Relaxed point defects in ZrO2 (Pca21)

Each is one defect in a periodic cell, named by the atoms that it adds and removes. Nearby atoms may have rearranged, and its site needn't be the most stable one. Unless it was free, the lattice is the bulk crystal's, which may come from another functional.

One interstitial Cu atom (CuO64Zr32, charge +3), loosely relaxed in r2SCAN:
97
Lattice="10.5737 0 0 5.2868 -10.1458 0 5.2868 0 -10.1966" pbc="T T T"
Zr 10.653 -8.964 -10.16
Zr 8.027 -1.294 -10.167
Cu 13.793 -8.664 -9.985
O 19.944 -9.973 -8.885
O 14.683 -9.845 -8.93
O 11.998 -5.211 -8.938
O 17.307 -5.233 -8.938
O 9.371 -4.855 -8.93
O 14.64 -4.915 -8.93
O 6.741 -0.162 -8.891
O 12.057 -0.153 -8.92
O 13.802 -7.4 -8.608
O 16.64 -7.92 -8.398
O 8.653 -7.259 -8.406
O 6.035 -2.859 -8.411
O 11.297 -2.844 -8.395
O 8.653 -2.16 -8.383
O 13.944 -2.213 -8.382
O 11.246 -7.975 -8.331
Zr 10.401 -6.262 -7.652
Zr 15.745 -6.25 -7.678
Zr 18.391 -8.947 -7.598
Zr 7.788 -3.888 -7.65
Zr 13.047 -3.867 -7.627
Zr 5.118 -1.212 -7.636
Zr 10.435 -1.189 -7.637
Zr 12.948 -8.99 -7.445
O 14.405 -10.019 -6.363
O 6.497 -5.286 -6.41
O 11.793 -5.275 -6.383
O 9.142 -4.902 -6.379
O 14.446 -4.912 -6.403
O 11.77 -0.183 -6.379
O 9.125 -9.982 -6.31
O 6.454 -0.194 -6.327
O 15.05 -7.348 -6.008
O 9.865 -2.22 -5.862
O 7.187 -7.96 -5.803
O 12.444 -7.958 -5.75
O 9.833 -7.29 -5.838
O 7.212 -2.906 -5.838
O 12.502 -2.901 -5.823
O 4.559 -2.218 -5.836
Zr 15.987 -8.969 -5.139
Zr 8.097 -6.265 -5.107
Zr 13.377 -6.236 -5.114
Zr 5.436 -3.914 -5.145
Zr 10.719 -3.908 -5.108
Zr 8.087 -1.231 -5.083
Zr 13.366 -1.226 -5.084
Zr 10.674 -8.965 -5.033
O 6.692 -5.258 -3.853
O 14.623 -4.884 -3.856
O 14.647 -9.966 -3.826
O 11.98 -5.286 -3.837
O 9.342 -4.899 -3.835
O 6.709 -0.206 -3.825
O 11.969 -0.207 -3.848
O 9.334 -9.975 -3.73
O 5.993 -7.941 -3.315
O 8.655 -7.272 -3.28
O 13.965 -7.269 -3.335
O 6.002 -2.877 -3.317
O 11.287 -2.886 -3.289
O 3.366 -2.193 -3.256
O 8.656 -2.186 -3.28
O 11.286 -7.982 -3.221
Zr 7.704 -8.965 -2.678
Zr 13.104 -8.984 -2.618
Zr 10.432 -6.267 -2.558
Zr 5.124 -6.237 -2.581
Zr 7.774 -3.877 -2.617
Zr 13.04 -3.909 -2.6
Zr 5.168 -1.24 -2.563
Zr 10.428 -1.185 -2.541
O 14.431 -9.95 -1.262
O 11.828 -5.268 -1.285
O 6.531 -5.22 -1.312
O 3.9 -4.838 -1.296
O 9.202 -4.793 -1.316
O 6.541 -0.192 -1.295
O 1.204 -0.117 -1.264
O 9.031 -9.79 -1.149
O 12.635 -7.915 -0.78
O 7.222 -7.83 -0.761
O 1.931 -2.9 -0.769
O 7.218 -2.876 -0.76
O 4.648 -7.229 -0.741
O 9.91 -7.212 -0.674
O 9.902 -2.164 -0.705
O 4.573 -2.099 -0.713
Zr 8.087 -5.991 -0.072
Zr 11.059 -8.893 -0.03
Zr 13.433 -6.186 -0.01
Zr 10.761 -3.886 -0.022
Zr 5.447 -3.839 -0.021
Zr 8.121 -1.215 -0.007

One interstitial Cu atom (CuO64Zr32, charge -1), loosely relaxed in r2SCAN:
97
Lattice="10.5737 0 0 5.2868 -10.1458 0 5.2868 0 -10.1966" pbc="T T T"
Zr 18.691 -6.284 -10.186
Zr 10.754 -3.871 -10.168
Zr 16.013 -3.918 -10.185
Zr 13.289 -6.385 -10.075
O 19.943 -9.931 -8.97
O 6.698 -0.151 -8.977
O 14.634 -9.973 -8.949
O 11.595 -7.556 -8.942
O 17.319 -5.289 -8.899
O 12.066 -5.113 -8.875
O 9.379 -4.907 -8.911
O 14.679 -4.907 -8.883
O 11.988 -0.218 -8.927
O 16.593 -7.965 -8.37
O 6.012 -2.893 -8.362
O 8.633 -2.198 -8.374
O 13.958 -2.172 -8.4
O 8.731 -7.314 -8.311
O 13.989 -7.284 -8.281
O 11.286 -2.856 -8.332
Cu 10.279 -8.597 -7.781
Zr 10.383 -1.172 -7.658
Zr 12.945 -8.952 -7.59
Zr 18.244 -9.011 -7.616
Zr 15.723 -6.258 -7.631
Zr 10.492 -6.157 -7.583
Zr 7.772 -3.891 -7.646
Zr 13.122 -3.842 -7.628
Zr 5.155 -1.172 -7.626
O 14.433 -9.947 -6.384
O 6.549 -5.288 -6.355
O 9.206 -4.83 -6.369
O 11.755 -0.197 -6.38
O 9.061 -10.092 -6.349
O 11.859 -5.256 -6.331
O 14.476 -4.887 -6.348
O 6.609 -0.395 -6.302
O 7.248 -7.984 -5.802
O 12.579 -7.979 -5.751
O 15.198 -7.238 -5.782
O 7.268 -2.96 -5.783
O 12.512 -2.907 -5.807
O 4.586 -2.254 -5.827
O 9.893 -2.182 -5.789
O 9.912 -7.111 -5.663
Zr 10.762 -8.969 -5.19
Zr 15.995 -8.974 -5.109
Zr 8.126 -6.253 -5.09
Zr 13.415 -6.248 -5.074
Zr 5.488 -3.908 -5.083
Zr 10.746 -3.9 -5.071
Zr 8.115 -1.212 -5.089
Zr 13.37 -1.247 -5.068
O 9.375 -9.988 -3.858
O 11.978 -0.223 -3.863
O 14.635 -9.978 -3.834
O 6.728 -5.289 -3.779
O 12.011 -5.269 -3.793
O 9.357 -4.872 -3.781
O 14.659 -4.892 -3.797
O 6.719 -0.185 -3.808
O 5.983 -7.998 -3.289
O 8.648 -7.273 -3.288
O 13.94 -7.266 -3.276
O 6.007 -2.899 -3.257
O 11.306 -2.9 -3.263
O 11.29 -7.953 -3.239
O 3.365 -2.207 -3.241
O 8.64 -2.22 -3.235
Zr 7.814 -9.004 -2.661
Zr 13.041 -8.951 -2.565
Zr 5.148 -6.276 -2.551
Zr 5.156 -1.182 -2.569
Zr 10.398 -1.219 -2.583
Zr 10.387 -6.283 -2.519
Zr 7.78 -3.93 -2.498
Zr 13.064 -3.913 -2.518
O 9.172 -9.969 -1.309
O 14.465 -9.98 -1.315
O 1.274 -0.256 -1.344
O 6.526 -0.197 -1.27
O 6.466 -5.277 -1.216
O 11.787 -5.284 -1.247
O 3.855 -4.91 -1.249
O 9.111 -4.928 -1.218
O 7.269 -7.981 -0.948
O 4.533 -7.316 -0.805
O 12.513 -7.972 -0.701
O 9.847 -7.282 -0.672
O 1.951 -2.914 -0.694
O 7.226 -2.871 -0.708
O 4.593 -2.189 -0.719
O 9.882 -2.212 -0.733
Zr 5.549 -8.969 -0.203
Zr 10.725 -8.983 -0.011
Zr 2.824 -1.188 -0.023
Zr 8.117 -1.178 -0.025

One interstitial Cu atom (CuO64Zr32, charge -3), loosely relaxed in r2SCAN:
97
Lattice="10.5737 0 0 5.2868 -10.1458 0 5.2868 0 -10.1966" pbc="T T T"
Zr 16.039 -8.929 -10.166
Zr 10.709 -3.852 -10.195
Zr 8.075 -1.147 -10.153
Zr 10.85 -8.997 -10.146
Zr 13.402 -6.229 -10.134
O 14.73 -10.118 -8.875
O 19.911 -9.946 -8.93
O 11.942 -5.276 -8.899
O 17.266 -5.287 -8.911
O 9.334 -4.881 -8.909
O 14.628 -4.82 -8.905
O 12.022 -0.183 -8.928
O 6.587 -0.428 -8.82
O 11.297 -2.911 -8.368
O 11.222 -7.997 -8.284
O 16.518 -7.97 -8.322
O 8.601 -7.234 -8.336
O 5.96 -2.968 -8.321
O 8.649 -2.262 -8.342
O 13.899 -2.186 -8.345
O 13.857 -7.025 -8.068
Zr 18.362 -8.97 -7.672
Zr 13.068 -8.945 -7.737
Zr 13.062 -3.932 -7.654
Zr 10.404 -6.252 -7.648
Zr 15.684 -6.222 -7.619
Zr 7.746 -3.906 -7.636
Zr 5.098 -1.211 -7.64
Zr 10.443 -1.246 -7.623
O 9.166 -9.959 -6.38
O 14.446 -9.969 -6.394
O 11.806 -5.265 -6.351
O 9.163 -4.883 -6.358
O 11.832 -0.216 -6.412
O 6.518 -5.276 -6.318
O 14.466 -4.826 -6.309
O 6.515 -0.177 -6.349
O 7.252 -7.981 -5.854
O 12.532 -7.954 -5.753
O 9.886 -7.256 -5.832
O 15.187 -7.24 -5.792
O 7.235 -2.891 -5.797
O 12.505 -2.883 -5.84
O 4.604 -2.2 -5.78
O 9.875 -2.192 -5.781
Zr 16.009 -8.988 -5.206
Zr 10.772 -8.945 -5.107
Zr 8.108 -6.272 -5.1
Zr 13.436 -6.27 -5.075
Zr 10.755 -3.904 -5.078
Zr 8.078 -1.163 -5.116
Zr 13.409 -1.211 -5.129
Zr 5.464 -3.908 -5.033
O 9.362 -9.982 -3.854
O 14.64 -9.952 -3.856
O 11.969 -0.233 -3.903
O 6.781 -5.27 -3.767
O 12.046 -5.249 -3.82
O 9.373 -4.879 -3.815
O 14.718 -4.928 -3.759
O 6.716 -0.184 -3.815
O 5.978 -7.973 -3.493
O 8.716 -7.319 -3.378
O 11.313 -7.957 -3.26
O 6.003 -2.855 -3.255
O 11.285 -2.896 -3.267
O 3.355 -2.208 -3.304
O 8.623 -2.174 -3.268
O 13.968 -7.262 -3.204
Zr 7.708 -8.966 -2.718
Zr 10.402 -1.18 -2.578
Zr 13.071 -8.962 -2.547
Zr 10.425 -6.255 -2.534
Zr 7.781 -3.868 -2.515
Zr 13.093 -3.901 -2.53
Zr 5.12 -1.159 -2.534
Zr 5.253 -6.382 -2.419
O 1.223 -0.224 -1.364
O 14.455 -9.963 -1.3
O 9.177 -9.834 -1.303
O 6.974 -7.583 -1.287
O 11.846 -5.248 -1.283
O 9.187 -4.82 -1.276
O 6.526 -0.186 -1.274
O 6.479 -5.113 -1.247
O 3.878 -4.887 -1.241
O 12.53 -7.953 -0.717
O 9.986 -7.106 -0.726
O 1.921 -2.88 -0.732
O 7.219 -2.832 -0.698
O 4.561 -2.158 -0.748
O 9.876 -2.172 -0.71
O 4.564 -7.264 -0.621
Cu 8.121 -8.674 -0.039
Zr 13.379 -6.249 -0.003
Zr 10.758 -3.881 -0.02
Zr 8.107 -1.148 -0.013

One interstitial Cu atom (CuO64Zr32, charge -2, atomic moments summing to 0.8 μB), loosely relaxed in r2SCAN:
97
Lattice="10.5737 0 0 5.2868 -10.1458 0 5.2868 0 -10.1966" pbc="T T T"
Zr 16.088 -8.991 -10.176
Zr 18.655 -6.262 -10.19
Zr 10.691 -3.855 -10.188
Zr 8.077 -1.16 -10.161
Zr 10.844 -8.981 -10.138
Zr 13.341 -6.182 -10.142
O 14.737 -10.106 -8.887
O 19.921 -9.954 -8.93
O 11.928 -5.275 -8.88
O 17.253 -5.294 -8.908
O 9.321 -4.889 -8.905
O 14.607 -4.832 -8.906
O 12.033 -0.198 -8.932
O 6.595 -0.416 -8.831
O 11.288 -2.911 -8.368
O 8.64 -2.262 -8.356
O 11.21 -7.998 -8.288
O 16.536 -7.987 -8.349
O 8.595 -7.242 -8.334
O 5.956 -2.97 -8.326
O 13.899 -2.192 -8.343
O 13.878 -7.097 -8.157
Zr 13.038 -8.972 -7.731
Zr 18.365 -8.979 -7.667
Zr 10.388 -6.257 -7.636
Zr 15.672 -6.254 -7.637
Zr 7.738 -3.914 -7.635
Zr 13.052 -3.924 -7.64
Zr 10.433 -1.253 -7.618
Zr 5.098 -1.22 -7.638
O 9.159 -9.977 -6.38
O 14.429 -9.989 -6.398
O 9.147 -4.895 -6.352
O 6.503 -0.191 -6.351
O 11.823 -0.227 -6.413
O 6.501 -5.29 -6.327
O 11.793 -5.276 -6.343
O 14.447 -4.861 -6.32
O 7.239 -7.994 -5.852
O 12.515 -7.962 -5.771
O 9.868 -7.27 -5.83
O 15.162 -7.267 -5.818
O 7.223 -2.904 -5.801
O 12.495 -2.898 -5.829
O 4.589 -2.22 -5.782
O 9.865 -2.21 -5.786
Zr 15.992 -9.003 -5.211
Zr 10.76 -8.955 -5.11
Zr 8.089 -6.282 -5.106
Zr 13.418 -6.285 -5.07
Zr 10.741 -3.919 -5.07
Zr 8.074 -1.184 -5.116
Zr 13.401 -1.223 -5.13
Zr 5.451 -3.931 -5.044
O 9.346 -9.993 -3.858
O 14.633 -9.969 -3.855
O 11.959 -0.248 -3.896
O 6.767 -5.283 -3.768
O 12.028 -5.272 -3.805
O 9.368 -4.906 -3.805
O 14.701 -4.938 -3.764
O 6.706 -0.201 -3.818
O 16.539 -7.984 -3.5
O 8.701 -7.331 -3.376
O 11.3 -7.976 -3.256
O 6.002 -2.873 -3.26
O 11.28 -2.91 -3.257
O 3.35 -2.218 -3.292
O 8.628 -2.189 -3.266
O 13.958 -7.281 -3.211
Zr 7.692 -8.971 -2.732
Zr 13.072 -8.984 -2.557
Zr 5.115 -1.179 -2.559
Zr 10.403 -1.19 -2.571
Zr 10.401 -6.287 -2.527
Zr 7.771 -3.878 -2.519
Zr 13.079 -3.917 -2.529
Zr 5.235 -6.393 -2.422
O 14.457 -9.971 -1.299
O 9.179 -9.88 -1.313
O 6.94 -7.584 -1.294
O 11.805 -5.28 -1.265
O 9.167 -4.867 -1.271
O 1.235 -0.191 -1.344
O 6.53 -0.215 -1.279
O 6.458 -5.12 -1.241
O 3.853 -4.905 -1.239
O 4.557 -2.17 -0.754
O 12.507 -7.971 -0.72
O 9.872 -7.234 -0.709
O 1.92 -2.893 -0.722
O 7.221 -2.852 -0.694
O 9.879 -2.189 -0.718
O 4.54 -7.281 -0.624
Cu 8.156 -8.641 -0.076
Zr 10.746 -3.894 -0.009
Zr 8.119 -1.171 -0.014

One interstitial Cu atom (CuO64Zr32, charge +2, atomic moments summing to 0.9 μB), loosely relaxed in r2SCAN:
97
Lattice="10.5737 0 0 5.2868 -10.1458 0 5.2868 0 -10.1966" pbc="T T T"
Zr 10.679 -8.948 -10.18
Zr 8.062 -1.274 -10.176
Cu 13.786 -8.655 -9.99
O 19.958 -9.966 -8.9
O 14.703 -9.917 -8.925
O 11.994 -5.215 -8.929
O 17.294 -5.245 -8.933
O 9.363 -4.867 -8.928
O 14.636 -4.891 -8.933
O 6.749 -0.168 -8.89
O 12.069 -0.161 -8.92
O 13.848 -7.345 -8.516
O 11.262 -7.962 -8.352
O 16.627 -7.933 -8.398
O 8.652 -7.261 -8.403
O 6.026 -2.866 -8.407
O 11.297 -2.848 -8.392
O 8.652 -2.189 -8.386
O 13.945 -2.201 -8.378
Zr 10.404 -6.258 -7.654
Zr 15.71 -6.263 -7.685
Zr 7.774 -3.896 -7.651
Zr 18.388 -8.947 -7.613
Zr 13.049 -3.863 -7.631
Zr 5.129 -1.201 -7.645
Zr 10.425 -1.183 -7.644
Zr 12.976 -8.974 -7.475
O 14.407 -10.003 -6.354
O 6.487 -5.283 -6.4
O 11.787 -5.267 -6.379
O 9.138 -4.899 -6.376
O 14.438 -4.904 -6.397
O 11.776 -0.183 -6.379
O 9.135 -9.976 -6.338
O 6.464 -0.187 -6.332
O 15.081 -7.323 -5.953
O 9.859 -2.212 -5.85
O 7.202 -7.962 -5.81
O 12.455 -7.949 -5.765
O 9.837 -7.281 -5.842
O 7.212 -2.9 -5.837
O 12.499 -2.894 -5.825
O 4.564 -2.212 -5.841
Zr 10.685 -8.961 -5.054
Zr 15.997 -8.964 -5.133
Zr 8.087 -6.259 -5.107
Zr 13.379 -6.233 -5.111
Zr 5.437 -3.903 -5.133
Zr 10.719 -3.902 -5.105
Zr 8.084 -1.222 -5.084
Zr 13.374 -1.215 -5.1
O 9.332 -9.969 -3.78
O 14.649 -9.964 -3.824
O 6.697 -5.254 -3.842
O 11.984 -5.279 -3.831
O 9.344 -4.897 -3.83
O 14.632 -4.887 -3.845
O 6.707 -0.194 -3.824
O 11.979 -0.203 -3.844
O 5.994 -7.943 -3.323
O 8.654 -7.273 -3.289
O 13.956 -7.265 -3.324
O 5.999 -2.862 -3.306
O 11.282 -2.884 -3.286
O 3.358 -2.192 -3.27
O 8.655 -2.181 -3.276
O 11.284 -7.978 -3.235
Zr 7.722 -8.967 -2.653
Zr 13.1 -8.977 -2.608
Zr 10.423 -6.27 -2.554
Zr 5.127 -6.248 -2.568
Zr 7.762 -3.869 -2.601
Zr 13.046 -3.902 -2.591
Zr 5.137 -1.206 -2.556
Zr 10.433 -1.178 -2.544
O 14.443 -9.946 -1.267
O 11.815 -5.266 -1.283
O 6.514 -5.211 -1.3
O 3.883 -4.849 -1.291
O 9.184 -4.815 -1.308
O 6.556 -0.208 -1.294
O 1.216 -0.128 -1.263
O 9.087 -9.867 -1.212
O 12.6 -7.927 -0.775
O 7.183 -7.816 -0.8
O 1.933 -2.894 -0.763
O 4.608 -7.233 -0.741
O 9.893 -7.235 -0.679
O 7.231 -2.884 -0.741
O 9.901 -2.169 -0.714
O 4.581 -2.139 -0.726
Zr 8.075 -6.026 -0.055
Zr 11.019 -8.936 -0.023
Zr 13.417 -6.203 -0.012
Zr 10.757 -3.888 -0.018
Zr 5.443 -3.848 -0.014
Zr 8.129 -1.209 -0.01

One interstitial Cu atom (CuO128Zr64, charge +1), loosely relaxed in r2SCAN:
193
Lattice="0 10.1458 10.1966 0 10.1458 -10.1966 -10.5737 10.1458 0" pbc="T T T"
O -1.237 10.328 -8.947
O -3.869 15.029 -8.913
O -6.512 15.427 -8.916
O -9.157 20.154 -8.911
O -7.235 18.122 -8.358
O -1.931 13.033 -8.323
Zr -3.01 11.321 -7.661
Zr -0.16 8.91 -7.639
Zr -5.471 14.072 -7.643
Zr -8.092 16.408 -7.648
Cu -0.511 11.687 -7.454
O -1.456 10.347 -6.382
O -4.07 15.045 -6.367
O -6.713 15.416 -6.368
O -9.344 20.08 -6.329
O -0.716 7.959 -5.822
O -3.391 12.35 -5.837
O -6.006 13.038 -5.829
O -0.679 13.056 -5.786
O -8.644 17.407 -5.819
O -3.361 17.421 -5.826
O -5.998 18.105 -5.821
O -8.62 22.486 -5.813
Zr -2.489 8.961 -5.085
Zr -5.159 11.347 -5.075
Zr -7.774 14.039 -5.102
Zr -2.479 14.035 -5.11
Zr -10.412 16.399 -5.097
Zr -5.125 16.406 -5.095
Zr -7.76 19.102 -5.099
Zr -10.352 21.475 -4.983
O -1.217 5.264 -3.816
O -3.86 9.97 -3.819
O -6.508 10.328 -3.809
O -1.207 10.324 -3.806
O -9.152 15.034 -3.817
O -3.858 15.028 -3.821
O -6.506 15.41 -3.816
O -1.228 15.415 -3.824
O -9.122 20.119 -3.785
O -3.859 20.111 -3.821
O -6.495 20.479 -3.811
O -9.148 25.184 -3.816
O -1.937 7.957 -3.277
O -4.584 12.34 -3.263
O -7.215 13.024 -3.291
O -1.927 13.02 -3.291
O -9.867 17.416 -3.272
O -4.577 17.407 -3.275
O -7.219 18.1 -3.272
O -1.937 18.103 -3.279
O -7.214 23.182 -3.277
O -9.839 22.496 -3.23
Zr -0.165 3.891 -2.551
Zr -8.087 11.332 -2.568
Zr -0.174 14.059 -2.551
Zr -8.09 16.402 -2.555
Zr -2.812 16.405 -2.555
Zr -5.443 19.099 -2.556
Zr -2.806 6.257 -2.548
Zr -5.453 8.959 -2.54
Zr -0.161 8.958 -2.532
Zr -2.808 11.337 -2.543
Zr -5.452 14.045 -2.549
Zr -8.065 21.494 -2.523
O -1.428 5.26 -1.268
O -4.076 9.967 -1.266
O -6.719 10.339 -1.262
O -1.434 10.341 -1.265
O -9.361 15.037 -1.264
O -4.075 15.039 -1.27
O -6.725 15.406 -1.263
O -1.427 15.411 -1.276
O -9.358 20.116 -1.258
O -4.065 20.107 -1.281
O -6.707 20.476 -1.268
O -9.358 25.18 -1.271
O -8.644 12.343 -0.765
O -0.725 2.879 -0.725
O -3.356 7.27 -0.721
O -6.002 7.962 -0.714
O -0.721 7.969 -0.724
O -3.36 12.345 -0.726
O -6.008 13.036 -0.725
O -0.714 13.039 -0.73
O -8.651 17.428 -0.737
O -3.358 17.413 -0.723
O -6.005 18.108 -0.719
O -0.716 18.105 -0.73
O -8.63 22.48 -0.698
O -3.359 22.474 -0.704
O -6.01 23.171 -0.738
O -8.639 27.557 -0.716
Zr -10.392 11.319 -0.081
Zr -2.488 3.884 -0.003
Zr -5.123 6.259 -0.01
Zr -7.77 8.964 0.006
Zr -2.495 8.978 0.003
Zr -5.132 11.342 0
Zr -7.773 14.031 0.003
Zr -2.487 14.041 0
Zr -10.404 16.433 -0.024
Zr -5.133 16.408 -0.003
Zr -7.785 19.125 -0.004
Zr -2.481 19.106 -0.016
Zr -10.422 21.488 0
Zr -5.156 21.466 -0.039
Zr -7.775 24.19 0.003
Zr -10.414 26.548 -0.014
O -1.238 5.307 1.263
O -3.871 9.968 1.281
O -6.507 10.343 1.289
O -1.227 10.346 1.278
O -3.864 15.038 1.28
O -9.141 15.09 1.277
O -6.509 15.415 1.283
O -1.222 15.419 1.275
O -9.162 20.112 1.284
O -3.923 20.076 1.262
O -6.53 20.5 1.277
O -9.154 25.188 1.278
O -9.754 12.498 1.707
O -4.591 7.269 1.822
O -1.95 7.979 1.836
O -4.575 12.347 1.823
O -7.198 13.031 1.824
O -1.938 13.041 1.824
O -9.878 17.418 1.832
O -4.593 17.404 1.836
O -7.238 18.12 1.819
O -1.941 18.106 1.822
O -9.874 22.49 1.829
O -4.629 22.5 1.795
O -7.237 23.203 1.838
O -9.861 27.559 1.813
Zr -0.142 4.087 2.534
Zr -2.833 6.288 2.543
Zr -0.169 8.976 2.547
Zr -2.81 11.342 2.546
Zr -5.442 14.045 2.547
Zr -0.167 14.047 2.545
Zr -2.813 16.404 2.546
Zr -5.484 19.098 2.541
Zr -8.101 21.489 2.547
Zr -5.449 8.974 2.553
Zr -8.056 11.338 2.563
Zr -8.075 16.433 2.557
O -1.419 5.294 3.82
O -4.072 9.97 3.829
O -6.704 10.341 3.835
O -1.431 10.348 3.826
O -4.068 15.046 3.833
O -9.347 15.07 3.836
O -6.712 15.415 3.832
O -1.428 15.419 3.829
O -9.367 20.119 3.827
O -4.114 20.117 3.831
O -6.732 20.486 3.835
O -9.357 25.184 3.827
O -0.708 7.977 4.388
O -3.354 12.346 4.377
O -5.99 13.04 4.378
O -0.712 13.043 4.375
O -8.645 17.428 4.378
O -3.359 17.43 4.376
O -6.013 18.099 4.367
O -8.647 22.49 4.381
Zr -2.487 8.978 5.089
Zr -5.123 11.338 5.101
Zr -7.756 14.046 5.104
Zr -2.483 14.044 5.096
Zr -10.413 16.439 5.122
Zr -5.126 16.413 5.099
Zr -7.779 19.119 5.099
Zr -10.421 21.486 5.094
O -1.226 10.34 6.371
O -3.861 15.039 6.381
O -6.502 15.413 6.38
O -9.157 20.108 6.373
O -4.578 12.34 6.933
O -1.939 13.036 6.924
O -9.866 17.409 6.936
O -4.581 17.414 6.93
O -7.225 18.104 6.927
O -9.873 22.48 6.931
Zr -0.174 8.966 7.629
Zr -2.806 11.338 7.639
Zr -5.445 14.045 7.645
Zr -8.084 16.407 7.652
O -1.416 10.336 8.909
O -4.064 15.028 8.932
O -6.708 15.411 8.93
O -9.349 20.093 8.914

One interstitial Cu atom (CuO128Zr64, atomic moments summing to 0.8 μB), loosely relaxed in r2SCAN:
193
Lattice="0 10.1458 10.1966 0 10.1458 -10.1966 -10.5737 10.1458 0" pbc="T T T"
O -1.247 10.367 -8.943
O -3.866 15.028 -8.919
O -6.509 15.421 -8.918
O -9.173 20.151 -8.929
O -7.233 18.113 -8.362
O -1.916 13.032 -8.332
Zr -2.963 11.316 -7.657
Zr -5.465 14.062 -7.652
Zr -0.156 8.951 -7.628
Zr -8.094 16.411 -7.637
Cu -0.376 11.677 -7.489
O -1.483 10.302 -6.372
O -4.062 15.036 -6.374
O -6.701 15.399 -6.372
O -9.266 19.924 -6.278
O -0.716 7.938 -5.816
O -3.382 12.34 -5.834
O -6.002 13.027 -5.842
O -0.689 13.065 -5.818
O -8.607 17.34 -5.777
O -3.356 17.411 -5.825
O -5.988 18.089 -5.831
O -8.591 22.464 -5.777
Zr -2.496 8.945 -5.079
Zr -5.152 11.344 -5.086
Zr -7.771 14.035 -5.109
Zr -2.463 14.027 -5.119
Zr -10.403 16.397 -5.098
Zr -5.12 16.393 -5.097
Zr -7.737 19.084 -5.091
Zr -10.344 21.432 -5.044
O -1.22 5.257 -3.824
O -3.866 9.964 -3.819
O -6.505 10.317 -3.824
O -1.216 10.316 -3.811
O -9.148 15.016 -3.812
O -3.858 15.021 -3.822
O -6.504 15.402 -3.814
O -1.221 15.408 -3.826
O -9.125 20.103 -3.771
O -3.858 20.106 -3.823
O -6.494 20.469 -3.812
O -9.143 25.186 -3.814
O -1.936 7.949 -3.266
O -4.585 12.334 -3.265
O -7.206 13.009 -3.313
O -1.928 13.019 -3.294
O -9.871 17.402 -3.261
O -4.576 17.404 -3.278
O -1.937 18.094 -3.284
O -7.21 23.181 -3.267
O -7.212 18.085 -3.246
O -9.837 22.502 -3.248
Zr -0.167 3.886 -2.564
Zr -2.806 6.25 -2.551
Zr -8.086 11.321 -2.595
Zr -2.804 11.333 -2.553
Zr -0.166 14.043 -2.555
Zr -2.813 16.396 -2.558
Zr -5.443 19.095 -2.55
Zr -5.453 8.955 -2.545
Zr -0.157 8.963 -2.543
Zr -5.461 14.033 -2.541
Zr -8.094 16.386 -2.546
Zr -8.083 21.49 -2.536
O -1.431 5.259 -1.272
O -4.075 9.961 -1.27
O -6.719 10.334 -1.279
O -1.433 10.341 -1.269
O -9.38 15.029 -1.257
O -4.082 15.037 -1.271
O -6.743 15.386 -1.251
O -1.433 15.409 -1.276
O -9.361 20.115 -1.254
O -4.067 20.106 -1.279
O -6.71 20.477 -1.27
O -9.36 25.181 -1.268
O -0.752 2.862 -0.778
O -8.639 12.341 -0.83
O -3.356 7.266 -0.725
O -6.003 7.956 -0.723
O -0.718 7.975 -0.72
O -3.361 12.344 -0.733
O -6.014 13.028 -0.715
O -0.713 13.036 -0.73
O -8.649 17.429 -0.738
O -3.361 17.412 -0.727
O -6 18.105 -0.711
O -0.714 18.102 -0.735
O -8.634 22.482 -0.704
O -3.364 22.477 -0.716
O -6.007 23.173 -0.732
O -8.636 27.557 -0.716
Zr -10.388 11.33 -0.107
Zr -2.486 3.88 -0.008
Zr -5.126 6.259 -0.01
Zr -7.771 8.975 0.006
Zr -2.493 8.975 -0.004
Zr -5.14 11.33 -0.001
Zr -7.803 13.993 0.04
Zr -2.487 14.037 -0.006
Zr -10.4 16.439 -0.025
Zr -5.14 16.396 0
Zr -7.783 19.126 -0.01
Zr -2.479 19.098 -0.014
Zr -10.421 21.485 -0.002
Zr -5.151 21.467 -0.035
Zr -7.775 24.19 0.002
Zr -10.409 26.556 -0.003
O -1.236 5.306 1.255
O -3.869 9.965 1.276
O -6.51 10.326 1.271
O -1.227 10.345 1.274
O -3.86 15.035 1.276
O -9.127 15.137 1.279
O -6.501 15.404 1.292
O -1.219 15.415 1.272
O -9.157 20.114 1.28
O -3.911 20.077 1.263
O -6.523 20.497 1.274
O -9.151 25.186 1.281
O -9.739 12.606 1.537
O -4.59 7.269 1.816
O -1.951 7.978 1.835
O -4.574 12.34 1.818
O -7.202 13.019 1.848
O -1.938 13.036 1.816
O -9.877 17.432 1.835
O -4.589 17.403 1.831
O -7.233 18.123 1.815
O -1.932 18.108 1.812
O -9.872 22.487 1.826
O -4.608 22.493 1.797
O -7.232 23.194 1.83
O -9.852 27.564 1.823
Zr -0.14 4.086 2.529
Zr -2.835 6.288 2.538
Zr -5.457 8.982 2.543
Zr -0.168 8.977 2.543
Zr -2.809 11.337 2.54
Zr -5.447 14.03 2.55
Zr -0.166 14.043 2.54
Zr -2.806 16.406 2.538
Zr -5.472 19.102 2.536
Zr -8.098 21.486 2.543
Zr -8.137 11.329 2.609
Zr -8.066 16.438 2.56
O -1.414 5.31 3.815
O -4.062 9.958 3.824
O -6.679 10.345 3.829
O -1.431 10.344 3.822
O -4.064 15.038 3.826
O -9.34 15.059 3.838
O -6.707 15.413 3.836
O -1.428 15.41 3.819
O -9.363 20.114 3.818
O -4.114 20.114 3.828
O -6.729 20.48 3.827
O -9.359 25.16 3.826
O -0.702 7.98 4.39
O -3.356 12.339 4.367
O -5.975 13.047 4.395
O -0.716 13.032 4.361
O -8.644 17.422 4.38
O -3.362 17.415 4.366
O -6.011 18.091 4.357
O -8.642 22.48 4.376
Zr -2.488 8.971 5.085
Zr -5.126 11.326 5.091
Zr -7.752 14.045 5.111
Zr -2.484 14.038 5.082
Zr -10.413 16.433 5.117
Zr -5.126 16.402 5.09
Zr -7.774 19.114 5.089
Zr -10.422 21.481 5.082
O -1.227 10.335 6.364
O -3.862 15.032 6.375
O -6.5 15.41 6.382
O -9.161 20.095 6.358
O -4.58 12.333 6.932
O -1.943 13.028 6.9
O -9.866 17.404 6.935
O -4.578 17.412 6.918
O -7.225 18.1 6.919
O -9.876 22.473 6.907
Zr -0.177 8.959 7.622
Zr -2.806 11.336 7.633
Zr -5.444 14.036 7.643
Zr -8.085 16.408 7.655
O -1.423 10.324 8.902
O -4.066 15.026 8.929
O -6.709 15.408 8.929
O -9.348 20.086 8.897
